Relaxed structures from a DFT study of these cases:
- an O vacancy with added F near the interface of Al2O3 on As-terminated In0.5Ga0.5As(001)
- an O vacancy near the interface of Al2O3 on As-terminated In0.5Ga0.5As(001)

They can include metastable forms and reference structures, such as a clean host or a free molecule. Learned potentials proposed many of the starting structures, and made any amorphous part.

A periodic cell (Al58As56Ga24H4In24O80, charge +1, net moment 1 μB), relaxed in r2SCAN:
246
Lattice="11.849 0 0 0 11.7451 0 -0.5169 -0.4714 31.2563" pbc="T T T"
As 0.931 0.739 0.226
As 7.94 2.07 0.224
As 4.121 4.689 0.181
As 8.148 7.709 0.26
As 10.639 4.826 0.388
H 5.21 5.732 0.384
As 0.655 6.498 0.457
As 9.595 9.697 0.631
As 3.99 9.922 0.64
In 11.793 2.765 1.568
Ga 8.53 0.01 1.739
In 5.738 2.962 1.665
In 5.967 8.614 1.696
Ga 2.615 11.655 1.74
Ga 2.582 5.67 1.857
Ga 9.029 5.926 1.879
In 11.671 8.594 1.873
As 4.148 1.376 3.085
As 10.083 1.392 3.107
As 7.394 4.425 3.108
As 4.118 7.212 3.115
As 1.408 4.116 3.311
As 1.412 10.112 3.267
As 7.317 10.2 3.276
As 10.148 7.286 3.531
Ga 8.694 2.836 4.592
Ga 2.855 2.768 4.723
In 5.722 5.758 4.658
Ga 2.812 8.66 4.695
In 11.605 11.627 4.656
In 5.668 11.665 4.685
In 11.724 5.647 4.803
Ga 8.696 8.761 4.819
As 1.433 1.294 6.129
As 7.337 1.371 6.097
As 10.027 4.224 6.172
As 4.189 4.254 6.166
As 1.468 7.191 6.175
As 7.289 7.236 6.164
As 4.134 10.147 6.161
As 10.085 10.193 6.227
Ga 8.687 -0.085 7.622
In 11.679 2.765 7.616
Ga 2.803 5.714 7.628
Ga 8.668 5.742 7.616
Ga 2.761 11.584 7.645
In 5.771 2.788 7.658
In 5.725 8.694 7.674
In 11.687 8.655 7.653
As 4.15 1.303 9.1
As 10.069 1.325 9.089
As 1.414 4.262 9.072
As 7.333 4.287 9.119
As 4.138 7.171 9.094
As 10.044 7.192 9.089
As 1.421 10.124 9.128
As 7.344 10.181 9.094
Ga 2.777 2.789 10.542
Ga 8.723 2.804 10.544
In 5.755 -0.142 10.62
In 11.652 -0.148 10.579
In 5.697 5.719 10.609
In 11.622 5.686 10.56
Ga 2.773 8.606 10.571
Ga 8.693 8.696 10.569
As 1.388 1.368 12.006
As 7.37 1.382 12.038
As 1.366 7.147 12.017
As 7.304 7.215 12.018
As 4.183 10.034 12.01
As 4.121 4.209 12.072
As 10.075 4.189 12.065
As 10.071 10.143 12.059
Ga 2.787 -0.18 13.322
Ga 8.647 5.69 13.415
Ga 8.755 -0.05 13.512
Ga 2.667 5.637 13.498
In -0.192 8.63 13.52
In -0.173 2.762 13.626
In 5.791 2.806 13.578
In 5.75 8.617 13.621
As 4.14 1.206 14.81
As 1.419 10.223 14.831
As 4.005 7.075 14.946
As 9.965 7.115 14.873
As 7.407 10.237 14.927
As 7.319 4.383 15.062
As 10.119 1.311 15.167
As 1.378 4.223 15.161
Ga 8.78 8.732 16.337
Ga 2.831 8.814 16.279
Ga 2.761 2.476 16.416
In 5.611 11.496 16.41
Ga 8.709 2.917 16.501
In 11.487 5.746 16.499
In 5.497 5.642 16.581
In -0.103 11.476 16.643
As 0.736 7.93 17.511
As 6.57 7.88 17.544
H 8.41 0.306 17.755
As 2.113 0.547 17.805
As 7.303 1.345 17.779
As 4.544 3.451 17.775
As 4.634 9.537 17.88
As 10.628 9.42 17.95
As 9.906 4.523 18.251
H 1.074 7.649 18.961
Al 2.999 3.994 19.432
O 9.63 -0.206 19.725
O 1.398 4.703 19.737
Al -0.19 3.8 19.849
Al 6.912 7.985 19.926
O -0.002 2.01 19.957
Al 8.343 5.693 19.951
Al 1.563 1.092 20.084
O 6.937 9.731 20.129
Al 7.467 1.791 20.2
O 4.525 0.401 20.308
O 8.648 7.487 20.427
Al 10.411 1.091 20.49
O 9.139 2.367 20.514
O 3.845 5.206 20.519
Al 8.348 10.74 20.51
Al 4.497 2.022 20.726
O 2.73 2.537 20.659
O 6.098 2.843 20.695
Al 5.587 5.727 20.738
Al 5.642 10.902 20.651
O 7.148 0.227 20.995
Al 2.155 5.878 21.029
O 5.506 7.517 21.039
O 1.131 -0.084 21.285
O 2.652 7.557 21.402
O 11.131 3.916 21.577
O 8.702 4.984 21.58
O 0.406 6.426 21.584
Al 9.826 8.252 21.635
O -0.319 8.913 21.835
O 9.115 9.885 21.857
Al 9.328 3.368 22
Al 4.181 8.314 21.983
O 4.757 10.047 22.001
O 10.495 0.756 22.267
O 6.227 5.171 22.393
Al 1.085 7.882 22.384
Al 0.643 10.425 22.359
O 4.414 2.675 22.484
Al 6.17 3.373 22.45
O 1.994 4.786 22.481
O 7.786 2.583 22.629
Al 0.192 5.025 22.607
Al 2.704 3.209 22.698
Al 7.91 5.933 22.899
O 9.301 7.174 22.975
O 1.915 9.424 23.043
Al 9.735 10.861 23.201
Al 11.403 1.862 23.325
O 1.233 2.438 23.291
Al 4.79 10.985 23.57
O 5.887 0.754 23.733
O 10.094 3.02 23.657
O 4.117 7.739 23.698
O 11.406 10.75 23.811
O 8.469 0.032 23.991
Al 7.471 1.49 23.981
O 3.528 0.52 24.102
O 1.246 7.306 24.088
O 7.099 7.097 24.209
O 6.108 3.165 24.302
O -0.401 5.187 24.3
Al 4.63 1.953 24.403
O 8.31 4.883 24.369
O 6.132 10.017 24.361
O 9.062 9.453 24.517
O 3.219 3.306 24.596
Al 8.82 7.731 24.605
Al 2.583 8.577 24.555
Al 5.405 7.199 24.762
O 3.764 9.976 24.846
Al 9.955 4.317 24.875
Al 7.716 10.46 24.946
O -0.046 1.422 25.011
Al 6.683 4.636 25.09
Al 1.526 2.409 25.184
O 5.126 5.496 25.257
Al 0.832 6.07 25.309
Al -0.13 -0.272 25.385
Al 3.013 -0.289 25.656
O 7.903 1.671 25.781
Al 3.614 4.62 25.779
O 2.495 5.911 25.932
O 9.573 6.975 25.948
O 1.349 10.747 25.941
Al 5.319 9.857 25.978
O 4.938 1.965 26.24
O 0.985 3.71 26.216
O 2.448 1.312 26.265
O 5.332 8.097 26.304
O 2.242 8.445 26.336
O 9.862 3.467 26.423
O 10.318 0.033 26.47
Al 9.537 1.671 26.562
O 7.109 10.269 26.586
Al 6.557 2.326 26.731
O 6.82 4.089 26.737
O 0.311 6.694 26.905
O 4.407 11.112 26.875
Al 10.603 7.542 27.219
O 11.153 9.24 27.267
Al 1.139 9.556 27.343
O 3.521 3.855 27.427
Al 3.506 2.037 27.505
Al 2.161 6.971 27.464
Al 1.104 3.656 27.955
Al 5.221 7.608 28.026
Al 10.62 10.818 27.975
Al 7.682 10.025 28.25
O 9.38 1.932 28.341
Al 9.695 3.708 28.265
Al 6.76 4.83 28.331
O 3.844 6.526 28.252
O 6.894 2.019 28.403
O 6.598 6.567 28.409
O 8.379 8.469 28.384
O 0.457 11.124 28.386
O 1.848 2.132 28.601
Al 4.752 11.232 28.632
O 11.353 4.105 28.662
O 8.468 4.905 28.747
O 1.693 5.288 28.684
O 1.772 8.43 28.691
O 9.048 11.114 28.714
O 10.336 6.758 28.812
O 4.705 9.137 28.779
O 4.443 1.338 28.887
Al 3.626 4.879 28.951
O 6.539 11.177 29.006
Al 8.436 6.848 29.056
Al 8.009 0.815 29.177
O 5.425 4.093 29.208
O 2.968 11.028 29.172
Al 1.55 0.466 29.333
Al -0.079 5.739 29.297
Al 3.07 9.268 29.548
Al 5.669 2.348 29.677
H 9.493 9.417 30.454

A periodic cell (Al58As56Ga24H4In24O80, charge +2), relaxed in r2SCAN:
246
Lattice="11.849 0 0 0 11.7451 0 -0.5169 -0.4714 31.2563" pbc="T T T"
As 7.944 2.078 0.208
As 4.112 4.701 0.159
As 0.589 6.517 0.218
As 8.283 7.787 0.195
As 0.935 0.72 0.269
As 10.618 4.808 0.297
H 5.198 5.745 0.37
As 9.709 9.785 0.604
As 3.738 9.521 0.912
In 6.193 8.859 1.433
In -0.026 2.817 1.549
In 5.687 2.965 1.599
Ga 8.577 0.079 1.727
Ga 2.456 5.762 1.656
Ga 9.084 5.937 1.829
In 11.74 8.563 1.791
Ga 2.554 11.612 1.841
As 3.867 7.619 2.62
As 7.378 4.462 2.995
As 4.138 1.383 3.052
As 10.078 1.502 3.09
As 1.429 4.228 3.243
As 1.252 10.186 3.328
As 7.361 10.281 3.255
As 10.17 7.324 3.472
Ga 2.851 2.837 4.638
Ga 8.672 2.91 4.582
Ga 2.726 8.757 4.636
In 5.668 -0.034 4.667
In 11.529 0.024 4.703
In 5.917 5.758 4.714
In 11.723 5.693 4.778
Ga 8.751 8.828 4.763
As 1.443 1.395 6.097
As 7.323 1.434 6.072
As 10.017 4.288 6.149
As 4.169 4.37 6.071
As 1.466 7.247 6.135
As 4.113 10.189 6.107
As 7.331 7.364 6.162
As 10.067 10.26 6.23
Ga 2.761 -0.093 7.605
Ga 8.661 -0.024 7.624
In 11.672 2.833 7.61
In 5.761 2.881 7.613
Ga 2.796 5.798 7.611
Ga 8.685 5.801 7.621
In 11.699 8.722 7.631
In 5.694 8.775 7.666
As 1.416 4.332 9.047
As 4.145 1.383 9.051
As 10.064 1.38 9.071
As 7.326 4.352 9.096
As 4.139 7.228 9.08
As 10.053 7.264 9.072
As 1.427 10.197 9.098
As 7.323 10.243 9.086
Ga 2.771 2.849 10.524
Ga 8.716 2.857 10.531
In 5.739 -0.064 10.604
In 11.647 -0.095 10.57
In 11.621 5.748 10.553
In 5.693 5.773 10.608
Ga 2.768 8.671 10.555
Ga 8.685 8.754 10.562
As 1.385 1.423 11.987
As 7.365 1.438 12.025
As 10.072 4.242 12.044
As 1.365 7.208 12.001
As 7.305 7.265 12.007
As 4.179 10.097 11.987
As 10.069 10.191 12.047
As 4.117 4.256 12.059
Ga 2.779 -0.13 13.312
Ga 8.645 5.735 13.412
Ga 8.747 -0.005 13.505
Ga 2.66 5.687 13.486
In -0.201 8.674 13.521
In -0.18 2.81 13.614
In 5.784 2.852 13.578
In 5.743 8.67 13.606
As 4.134 1.246 14.803
As 1.418 10.267 14.821
As 4.004 7.122 14.928
As 9.963 7.15 14.875
As 7.401 10.278 14.919
As 1.372 4.268 15.147
As 7.318 4.424 15.058
As 10.116 1.352 15.153
Ga 8.772 8.769 16.335
Ga 2.827 8.851 16.274
In 5.602 -0.214 16.408
Ga 2.757 2.522 16.409
Ga 8.706 2.949 16.5
In 11.482 5.774 16.51
In -0.107 -0.233 16.633
In 5.484 5.682 16.572
As 6.566 7.907 17.545
As 0.736 7.964 17.502
H 8.407 0.33 17.74
As 2.109 0.585 17.794
As 7.302 1.37 17.773
As 4.537 3.492 17.766
As 10.626 9.457 17.942
As 4.635 9.565 17.878
As 9.917 4.524 18.264
H 1.083 7.695 18.953
Al 2.996 3.985 19.448
O 9.605 -0.218 19.73
O 1.392 4.688 19.773
Al -0.194 3.785 19.882
Al 6.897 7.956 19.937
O -0.009 1.993 19.978
Al 8.342 5.674 19.961
Al 1.561 1.077 20.09
Al 7.46 1.775 20.2
O 6.919 9.7 20.153
O 4.496 0.37 20.322
O 8.645 7.466 20.42
Al 10.4 1.071 20.495
O 9.132 2.35 20.528
Al 8.329 10.718 20.515
O 3.837 5.18 20.554
O 2.732 2.522 20.67
O 6.082 2.816 20.708
Al 5.619 10.871 20.654
Al 4.487 1.987 20.752
Al 5.575 5.703 20.761
O 7.125 0.208 20.985
Al 2.144 5.847 21.072
O 5.491 7.491 21.062
O 1.136 -0.113 21.283
O 2.63 7.525 21.444
O 11.132 3.888 21.617
O 8.691 4.955 21.59
Al 9.817 8.227 21.632
O 0.393 6.384 21.651
O -0.324 8.882 21.835
O 9.109 9.862 21.856
Al 9.325 3.344 22.018
Al 4.162 8.282 22.01
O 4.739 10.014 22.015
O 10.494 0.724 22.272
O 6.217 5.138 22.418
Al 1.058 7.85 22.427
Al 0.646 10.394 22.353
O 4.41 2.629 22.508
Al 6.162 3.338 22.465
O 2.005 4.764 22.529
O 7.78 2.558 22.643
Al 2.705 3.181 22.717
Al 0.201 4.979 22.673
Al 7.898 5.895 22.912
O 9.276 7.147 22.966
O 1.909 9.394 23.065
Al 9.742 10.844 23.186
Al 11.406 1.835 23.326
O 1.232 2.416 23.297
Al 4.781 10.946 23.579
O 5.889 0.708 23.739
O 10.091 2.986 23.681
O 4.093 7.707 23.732
O 11.403 10.7 23.809
O 8.466 -0.006 23.982
Al 7.475 1.453 23.982
O 3.525 0.468 24.131
O 7.089 7.057 24.246
O 1.172 7.324 24.166
O 6.096 3.125 24.322
Al 4.63 1.901 24.414
O 8.297 4.85 24.389
O -0.4 5.149 24.372
O 6.116 9.968 24.373
O 9.057 9.42 24.527
O 3.217 3.247 24.62
Al 8.824 7.699 24.596
Al 2.56 8.555 24.585
Al 5.391 7.172 24.79
Al 9.939 4.28 24.902
O 3.762 9.933 24.881
Al 7.706 10.423 24.925
O -0.023 1.354 24.992
Al 6.655 4.61 25.094
Al 1.536 2.338 25.201
O 5.089 5.469 25.276
Al -0.118 -0.332 25.38
Al 0.74 6.117 25.408
Al 3.009 -0.347 25.689
O 7.929 1.633 25.776
Al 3.569 4.581 25.786
O 9.658 6.957 25.9
O 2.417 5.851 25.967
Al 5.316 9.825 25.998
O 1.349 10.671 25.958
O 4.96 1.848 26.245
O 2.453 1.241 26.3
O 0.996 3.585 26.279
O 5.335 8.071 26.347
O 9.851 3.435 26.45
O 2.235 8.372 26.374
O 10.373 0.024 26.511
Al 9.553 1.644 26.577
O 7.114 10.258 26.578
Al 6.57 2.274 26.712
O 6.797 4.045 26.739
O 4.358 10.991 26.973
O 0.26 6.639 27.127
Al 10.375 7.667 27.312
O 11.179 9.249 27.323
O 3.579 3.776 27.412
Al 1.166 9.495 27.389
Al 3.546 1.958 27.509
Al 2.215 6.915 27.503
Al 1.123 3.543 28.003
Al 10.709 10.848 28.021
Al 5.226 7.564 28.06
O 3.883 6.449 28.246
O 8.541 8.392 28.17
Al 7.764 9.966 28.198
Al 9.707 3.668 28.299
Al 6.758 4.79 28.327
O 6.912 1.923 28.376
O 9.406 1.885 28.367
O 6.625 6.545 28.431
O 0.565 11.074 28.442
O 11.372 4.089 28.634
O 1.912 2.054 28.668
O 8.455 4.853 28.746
O 1.766 5.187 28.659
O 1.824 8.37 28.741
Al 4.78 11.122 28.717
O 9.098 11.061 28.723
O 10.257 6.718 28.819
O 4.47 1.246 28.903
Al 3.642 4.795 28.932
Al -0.03 5.813 28.938
O 4.723 9.032 28.921
Al 8.432 6.798 29.034
O 6.592 11.051 29.032
Al 8.039 0.756 29.178
O 5.45 4.024 29.214
Al 1.643 0.398 29.433
O 3.062 10.923 29.445
Al 5.702 2.277 29.649
Al 3.094 9.138 29.697
H 9.601 9.512 30.427

A periodic cell (Al58As56Ga24H4In24O80), relaxed in r2SCAN:
246
Lattice="11.849 0 0 0 11.7451 0 -0.5169 -0.4714 31.2563" pbc="T T T"
As 0.936 0.727 0.217
As 7.947 2.069 0.241
As 4.133 4.697 0.196
As 8.118 7.727 0.255
As 10.64 4.805 0.398
H 5.241 5.717 0.408
As 0.66 6.476 0.5
As 3.468 9.334 0.623
As 9.6 9.687 0.645
In 11.8 2.733 1.571
In 5.787 8.703 1.56
Ga 2.646 11.445 1.603
In 5.714 2.921 1.685
Ga 8.52 -0.011 1.75
Ga 2.619 5.689 1.905
Ga 9.001 5.915 1.857
In 11.685 8.585 1.894
As 4.102 1.278 3.017
As 10.082 1.363 3.119
As 7.381 4.394 3.117
As 4.179 7.167 3.186
As 7.252 10.151 3.216
As 1.415 4.09 3.305
As 1.392 10.109 3.307
As 10.128 7.257 3.52
Ga 8.684 2.805 4.585
In 5.651 11.637 4.65
Ga 2.843 2.694 4.684
In 5.707 5.691 4.7
Ga 2.802 8.611 4.683
In 11.582 11.589 4.679
In 11.713 5.616 4.786
Ga 8.646 8.722 4.777
As 1.418 1.262 6.139
As 7.319 1.332 6.09
As 4.165 4.17 6.175
As 10.018 4.198 6.171
As 1.45 7.154 6.178
As 7.281 7.196 6.175
As 4.123 10.12 6.154
As 10.035 10.148 6.215
In 11.669 2.741 7.611
Ga 2.787 5.664 7.612
Ga 8.665 5.716 7.616
In 11.66 8.621 7.632
Ga 2.754 11.548 7.638
Ga 8.662 11.624 7.614
In 5.758 2.735 7.662
In 5.71 8.666 7.66
As 4.138 1.26 9.115
As 10.055 1.293 9.082
As 1.403 4.229 9.083
As 7.322 4.252 9.115
As 4.123 7.135 9.082
As 10.036 7.164 9.101
As 1.402 10.088 9.117
As 7.326 10.147 9.1
Ga 2.768 2.757 10.543
Ga 8.714 2.775 10.537
In 5.688 5.691 10.595
In 11.615 5.659 10.562
Ga 2.759 8.572 10.557
Ga 8.681 8.669 10.568
In 5.743 11.567 10.626
In 11.642 11.57 10.566
As 1.377 1.337 12.009
As 7.362 1.356 12.039
As 1.359 7.12 12.022
As 7.291 7.186 12.019
As 4.167 10.001 12.011
As 4.114 4.185 12.073
As 10.066 4.16 12.065
As 10.063 10.121 12.058
Ga 2.779 11.538 13.324
Ga 8.64 5.666 13.411
Ga 8.75 -0.071 13.511
Ga 2.663 5.613 13.499
In -0.198 8.611 13.515
In -0.18 2.737 13.624
In 5.786 2.785 13.574
In 5.739 8.592 13.617
As 4.136 1.185 14.81
As 1.41 10.202 14.838
As 9.958 7.095 14.868
As 7.4 10.217 14.925
As 3.998 7.054 14.952
As 7.315 4.363 15.064
As 10.114 1.292 15.174
As 1.372 4.199 15.163
Ga 8.774 8.712 16.332
Ga 2.827 8.796 16.283
Ga 2.762 2.456 16.419
In 5.611 11.48 16.411
Ga 8.707 2.901 16.505
In 11.484 5.731 16.493
In 5.497 5.625 16.581
In -0.107 11.459 16.649
As 0.728 7.915 17.515
As 6.567 7.868 17.546
H 8.408 0.296 17.768
As 2.109 0.531 17.811
As 7.302 1.334 17.792
As 4.546 3.437 17.776
As 4.629 9.523 17.882
As 10.617 9.403 17.95
As 9.907 4.524 18.257
H 1.055 7.624 18.966
Al 3.01 4.001 19.432
O 9.654 -0.188 19.73
O 1.411 4.716 19.733
Al -0.18 3.819 19.853
Al 6.924 8.002 19.924
O 0.009 2.032 19.957
Al 8.351 5.703 19.958
Al 1.571 1.108 20.083
O 6.954 9.75 20.119
Al 7.482 1.803 20.211
O 4.552 0.417 20.308
O 8.657 7.5 20.428
Al 10.428 1.11 20.5
O 9.151 2.384 20.522
O 3.86 5.219 20.509
Al 8.37 10.754 20.508
O 2.741 2.544 20.645
Al 4.508 2.039 20.726
O 6.114 2.855 20.7
Al 5.602 5.742 20.737
Al 5.669 10.922 20.664
O 7.173 0.239 21.008
Al 2.172 5.893 21.022
O 5.522 7.534 21.036
O 1.132 -0.064 21.284
O 2.671 7.573 21.388
O 11.144 3.937 21.581
O 8.714 5.001 21.588
O 0.423 6.44 21.573
Al 9.836 8.266 21.637
O -0.308 8.928 21.826
O 9.128 9.9 21.859
Al 9.342 3.385 22.01
Al 4.197 8.332 21.979
O 4.779 10.064 22.004
O 10.508 0.78 22.276
O 6.238 5.188 22.392
Al 1.102 7.903 22.363
Al 0.647 10.444 22.359
O 4.423 2.7 22.479
Al 6.181 3.389 22.455
O 2.014 4.808 22.477
O 7.8 2.602 22.637
Al 0.21 5.045 22.61
Al 2.721 3.236 22.725
Al 7.918 5.949 22.909
O 9.311 7.192 22.978
O 1.933 9.446 23.021
Al 9.739 10.87 23.213
Al 11.416 1.886 23.333
O 1.243 2.47 23.297
Al 4.806 11.008 23.575
O 5.899 0.778 23.732
O 10.109 3.045 23.667
O 4.133 7.757 23.69
O 11.412 10.757 23.812
O 8.48 0.054 24
Al 7.482 1.513 23.994
O 3.542 0.545 24.102
O 1.261 7.328 24.061
O 7.108 7.118 24.208
O 6.118 3.186 24.302
O -0.386 5.211 24.301
Al 4.645 1.973 24.419
O 8.319 4.901 24.379
O 6.148 10.044 24.367
Al 2.599 8.602 24.537
O 9.07 9.472 24.513
O 3.234 3.326 24.604
Al 8.831 7.748 24.611
Al 5.413 7.214 24.766
O 3.781 9.998 24.835
Al 9.97 4.341 24.892
O -0.023 1.427 25.005
Al 7.729 10.48 24.958
Al 6.693 4.648 25.105
Al 1.536 2.42 25.198
O 5.136 5.512 25.26
Al 0.839 6.12 25.299
Al -0.123 -0.261 25.389
Al 3.03 -0.27 25.658
O 7.907 1.69 25.794
Al 3.621 4.64 25.795
O 2.494 5.923 25.924
O 9.589 6.992 25.947
O 1.366 10.763 25.92
Al 5.332 9.872 25.984
O 4.952 1.988 26.248
O 0.989 3.708 26.233
O 2.467 1.327 26.271
O 5.339 8.114 26.302
O 2.253 8.46 26.299
O 9.869 3.486 26.436
O 10.326 0.058 26.473
Al 9.539 1.692 26.584
O 7.127 10.273 26.593
Al 6.566 2.342 26.76
O 6.829 4.106 26.75
O 0.318 6.733 26.885
O 4.423 11.131 26.87
Al 10.607 7.564 27.235
O 11.16 9.266 27.254
Al 1.154 9.573 27.324
O 3.528 3.875 27.438
Al 3.513 2.055 27.525
Al 2.163 7.002 27.458
Al 1.114 3.672 27.969
Al 5.222 7.634 28.035
Al 10.64 10.841 27.982
O 3.849 6.542 28.237
Al 9.704 3.724 28.293
Al 6.768 4.861 28.343
Al 7.707 10.03 28.257
O 9.39 1.949 28.356
O 6.91 2.036 28.426
O 6.604 6.597 28.411
O 8.423 8.476 28.37
O 0.483 11.147 28.36
O 1.865 2.147 28.611
O 1.789 8.462 28.643
Al 4.763 11.234 28.637
O 11.365 4.116 28.679
O 1.695 5.31 28.691
O 9.065 11.128 28.717
O 8.478 4.929 28.752
O 10.364 6.769 28.826
O 4.718 9.173 28.771
O 4.465 1.354 28.889
Al 3.63 4.906 28.966
O 6.559 11.185 29.005
Al 8.456 6.869 29.09
Al 8.012 0.819 29.201
O 5.435 4.114 29.214
O 2.991 11.051 29.185
Al 1.566 0.473 29.344
Al -0.068 5.742 29.347
Al 3.074 9.286 29.576
Al 5.677 2.369 29.699
H 9.514 9.423 30.475

A periodic cell (Al58As56Ga24H4In24O80, charge +2), relaxed in r2SCAN:
246
Lattice="11.849 0 0 0 11.7451 0 -0.5169 -0.4714 31.2563" pbc="T T T"
As 7.941 2.118 0.177
As 4.113 4.726 0.192
As 0.581 6.543 0.24
As 8.278 7.815 0.218
As 0.888 0.697 0.307
As 10.612 4.834 0.311
H 5.198 5.774 0.381
As 9.718 9.814 0.587
As 3.738 9.539 0.941
In 6.195 8.893 1.432
In 11.822 2.836 1.541
In 5.709 2.971 1.579
Ga 8.583 0.111 1.694
Ga 2.452 5.788 1.67
Ga 9.089 5.955 1.844
In 11.745 8.597 1.79
Ga 2.557 11.627 1.852
As 3.872 7.634 2.631
As 4.161 1.397 3.037
As 7.391 4.471 2.986
As 10.082 1.52 3.072
As 1.442 4.231 3.236
As 7.389 10.305 3.24
As 1.268 10.195 3.34
As 10.191 7.343 3.47
In 5.7 -0.015 4.646
Ga 2.883 2.849 4.617
Ga 8.693 2.923 4.566
Ga 2.753 8.768 4.635
In 11.547 0.05 4.678
In 5.946 5.781 4.693
Ga 8.779 8.849 4.748
In 11.753 5.709 4.762
As 4.213 4.376 6.042
As 1.487 1.395 6.068
As 7.365 1.437 6.055
As 10.06 4.286 6.124
As 1.512 7.245 6.122
As 7.377 7.369 6.141
As 4.162 10.195 6.087
As 10.113 10.268 6.206
Ga 2.814 -0.088 7.571
Ga 8.717 -0.021 7.595
In -0.121 2.836 7.575
In 5.812 2.895 7.58
Ga 2.859 5.797 7.583
Ga 8.743 5.803 7.585
In -0.094 8.736 7.598
In 5.75 8.781 7.637
As 4.208 1.385 9.01
As 10.141 1.366 9.037
As 1.488 4.323 9.006
As 4.218 7.216 9.05
As 10.129 7.255 9.027
As 7.401 10.231 9.05
As 7.397 4.347 9.058
As 1.502 10.189 9.066
In -0.113 -0.1 10.536
In 5.814 -0.067 10.539
Ga 2.844 2.848 10.482
Ga 8.798 2.85 10.474
In -0.13 5.756 10.502
Ga 2.853 8.661 10.514
Ga 8.774 8.736 10.509
In 5.79 5.773 10.576
As 4.282 10.082 11.925
As 1.483 1.414 11.951
As 7.453 1.421 11.954
As 10.175 4.232 11.969
As 4.199 4.26 12.01
As 1.475 7.187 11.964
As 7.42 7.252 11.972
As 10.19 10.133 11.992
Ga 2.891 -0.149 13.25
Ga 8.832 -0.071 13.375
Ga 8.801 5.731 13.351
In -0.066 2.845 13.547
In 5.849 2.824 13.488
Ga 2.776 5.69 13.472
In -0.084 8.62 13.508
In 5.851 8.664 13.547
As 4.257 1.199 14.753
As 1.569 10.226 14.754
As 7.534 10.243 14.845
As 7.382 4.448 14.941
As 4.134 7.146 14.905
As 10.14 7.053 14.889
As 10.238 1.277 14.991
As 1.503 4.25 15.109
Ga 8.585 2.703 16.094
Ga 8.939 8.738 16.244
Ga 2.997 8.877 16.294
In 5.731 11.468 16.346
Ga 2.904 2.507 16.353
In 0.033 11.488 16.52
In -0.133 5.746 16.599
In 5.618 5.727 16.553
As 6.859 7.869 17.537
As 0.909 8.017 17.472
H 8.518 0.304 17.7
As 2.238 0.522 17.692
As 7.398 1.333 17.706
As 4.687 3.525 17.658
As 4.91 9.512 17.912
As 10.762 9.482 17.852
As 10.235 4.629 18.464
H 1.232 7.78 18.932
Al 3.19 3.857 19.421
O 0.058 1.829 19.848
O 1.586 4.62 19.837
O 9.621 11.379 19.796
Al 0.046 3.621 19.88
Al 7.347 7.625 19.937
Al 1.652 0.924 19.999
Al 7.408 1.656 20.155
O 7.011 9.368 20.339
O 4.465 0.182 20.358
Al 10.399 1.03 20.366
O 9.084 2.254 20.482
O 2.814 2.368 20.457
Al 10.057 5.934 20.509
O 9.187 7.511 20.478
Al 8.302 10.568 20.533
O 4.011 5.026 20.595
Al 5.55 10.581 20.618
O 7.061 0.037 20.824
O 6.027 2.617 20.756
Al 4.452 1.772 20.885
Al 2.44 5.731 21.019
Al 5.564 6.014 20.957
O 1.175 -0.194 21.264
O 2.207 7.391 21.423
O 4.836 7.48 21.372
O 9.046 4.908 21.627
O 11.324 3.552 21.673
O -0.349 6.284 21.747
Al 9.758 8.349 21.95
O 11.469 8.893 21.92
Al 9.326 3.185 22.015
O 9.073 9.966 22.029
O 4.594 10.014 22.093
O 10.515 0.865 22.199
Al 3.672 8.405 22.213
O 6.315 5.059 22.366
Al 0.779 7.671 22.444
Al 0.688 10.331 22.351
O 4.32 2.65 22.544
Al 6.138 3.275 22.466
O 1.934 4.898 22.529
O 7.774 2.489 22.651
Al 0.12 4.86 22.713
Al 7.963 5.749 22.743
Al 2.745 3.377 22.939
O 1.975 9.281 22.985
Al 9.807 11.18 23.041
O 8.956 7.21 23.079
Al -0.376 1.999 23.216
O 1.286 2.547 23.34
Al 4.741 10.973 23.598
O 5.868 0.757 23.727
O 10.07 2.988 23.706
O 11.367 10.717 23.749
O 3.802 7.654 23.904
Al 7.474 1.415 24.023
O 8.486 -0.066 24.06
O 3.515 0.51 24.191
O 0.928 7.375 24.209
O 6.054 3.212 24.329
O 8.286 4.838 24.301
O 11.43 5.085 24.41
O 6.053 9.996 24.399
Al 4.625 1.945 24.465
O 6.85 6.772 24.649
O 3.181 3.293 24.711
Al 2.409 8.569 24.674
Al 8.565 7.458 24.824
O 0.001 1.34 24.858
Al 9.868 4.304 24.929
Al 5.122 7.14 24.935
O 8.881 9.139 24.923
O 3.672 9.951 24.91
Al 6.578 4.841 25.031
Al 7.682 10.323 24.969
Al 1.488 2.325 25.249
Al -0.162 -0.307 25.331
O 4.867 5.436 25.354
Al 0.586 6.15 25.474
Al 2.955 -0.334 25.721
O 7.885 1.669 25.778
Al 3.42 4.596 25.911
O 1.278 10.659 25.933
O 2.257 5.864 26.017
O 9.611 6.693 25.993
Al 5.24 9.863 26.025
O 4.912 1.914 26.281
O 0.938 3.542 26.342
O 2.396 1.238 26.351
O 5.172 8.124 26.428
O 2.099 8.368 26.426
O 10.37 0.092 26.49
O 9.796 3.447 26.47
Al 9.492 1.672 26.596
O 6.987 10.318 26.613
Al 6.531 2.411 26.658
O 6.769 4.176 26.682
O 4.274 11.019 27.013
O 0.161 6.656 27.2
Al 10.254 7.659 27.332
O 11.085 9.245 27.321
Al 1.065 9.506 27.425
O 3.456 3.772 27.506
Al 3.492 1.957 27.559
Al 2.104 6.919 27.57
Al 10.637 10.861 27.982
Al 1.065 3.546 28.066
Al 5.132 7.6 28.127
O 8.473 8.39 28.136
Al 7.691 9.977 28.187
O 6.863 1.983 28.324
Al 9.636 3.693 28.311
Al 6.695 4.846 28.3
O 3.794 6.469 28.286
O 9.349 1.901 28.383
O 0.491 11.071 28.442
O 6.544 6.594 28.481
O 1.837 2.043 28.724
O 11.299 4.105 28.664
O 1.687 5.209 28.714
O 9.028 11.081 28.671
O 8.383 4.879 28.767
O 1.745 8.398 28.79
Al 4.722 11.14 28.754
O 4.432 1.264 28.943
O 10.178 6.756 28.886
Al 3.575 4.82 28.993
Al -0.122 5.832 28.976
O 4.654 9.07 28.991
Al 7.962 0.778 29.136
Al 8.36 6.818 29.068
O 6.54 11.077 29.06
O 5.401 4.06 29.194
Al 1.56 0.393 29.457
O 2.99 10.952 29.478
Al 5.679 2.32 29.619
Al 3.016 9.172 29.737
H 9.608 9.515 30.405
